Relaxed surfaces of Ni7O8 (Fm-3m)

Miller indices refer to the conventional cell with roughly a = 8.3 Å. A slab's termination, or an adsorbate's site, needn't be the most stable one. Unless it was free, the lattice is the bulk crystal's, which may come from another functional.

A (210) slab (42 Ni and 48 O atoms, net moment 0.8 μB), relaxed in r2SCAN with the first 32 atoms held:
90
Lattice="8.2561 0 0 4.1217 9.2363 0 0 0 24.3817" pbc="T T F"
O 8.246 2.682 10.012
O 8.241 9.062 10.68
O 8.246 0.166 10.849
Ni 4.115 4.614 10.765
O 6.18 4.614 10.765
Ni 8.243 4.614 10.765
O 10.307 4.614 10.764
Ni 6.176 9.232 10.765
Ni 10.304 9.232 10.765
O 8.241 6.546 11.517
O 1.861 1.842 11.687
O 6.369 1.842 11.687
Ni 8.243 1.842 11.687
Ni 6.176 6.46 11.687
Ni 10.304 6.46 11.687
O 4.112 6.375 11.857
O 8.241 3.519 12.525
Ni 2.048 3.689 12.61
Ni 6.176 3.689 12.61
Ni 4.109 8.307 12.61
O 6.173 8.307 12.609
Ni 8.237 8.307 12.61
O 10.301 8.307 12.61
O 4.112 3.859 12.694
O 8.241 1.002 13.362
Ni 2.048 0.917 13.532
Ni 6.176 0.917 13.532
Ni 4.109 5.535 13.532
O 5.983 5.535 13.532
O 10.491 5.535 13.532
O 4.112 0.831 13.702
O 4.106 7.211 14.37
O 8.345 1.788 7.108
Ni 1.95 2.036 7.194
O 3.987 1.999 7.179
Ni 6.529 2.096 7.224
Ni 8.239 6.533 7.185
O 6.212 6.579 7.167
O 10.282 6.603 7.195
Ni 4.154 6.559 7.268
O 4.031 8.351 7.895
Ni 4.087 3.643 8.013
O 2.239 3.703 8.082
O 5.95 3.661 8.06
Ni 6.077 8.271 8.085
Ni 10.364 8.283 8.06
O 8.313 8.262 8.161
O 6.187 0.877 8.815
O 4.123 5.36 8.797
O 2.055 0.879 8.888
Ni 8.261 0.892 8.86
Ni 4.117 0.965 8.875
Ni 6.192 5.495 8.857
Ni 10.305 5.517 8.871
O 8.245 5.707 9.004
O 4.117 2.792 9.836
Ni 2.074 2.77 9.864
Ni 6.145 2.763 9.871
O 6.379 7.39 9.867
Ni 8.25 7.394 9.85
O 10.118 7.395 9.882
O 2.032 2.753 14.447
O 6.182 2.769 14.431
Ni 8.232 2.761 14.45
Ni 6.184 7.369 14.435
Ni 10.295 7.366 14.426
Ni 4.11 2.761 14.457
O 8.241 7.575 14.509
O 4.097 4.699 15.22
O 2.264 0.045 15.44
Ni 4.138 0.005 15.413
O 6.005 0.058 15.404
Ni 10.272 4.607 15.446
Ni 6.145 4.627 15.464
O 8.199 4.706 15.579
O 4.169 1.706 16.17
O 10.211 6.468 16.215
Ni 6.164 1.846 16.267
Ni 2.103 1.875 16.309
O 8.165 1.873 16.251
Ni 4.049 6.393 16.269
O 6.226 6.539 16.26
Ni 8.217 6.534 16.255
Ni 5.726 8.314 16.971
O 8.365 8.285 17.016
O 6.376 3.507 17.094
Ni 8.189 3.535 17.063
O 1.729 3.552 17.106
Ni 10.392 8.237 17.084
O 3.985 7.935 17.398
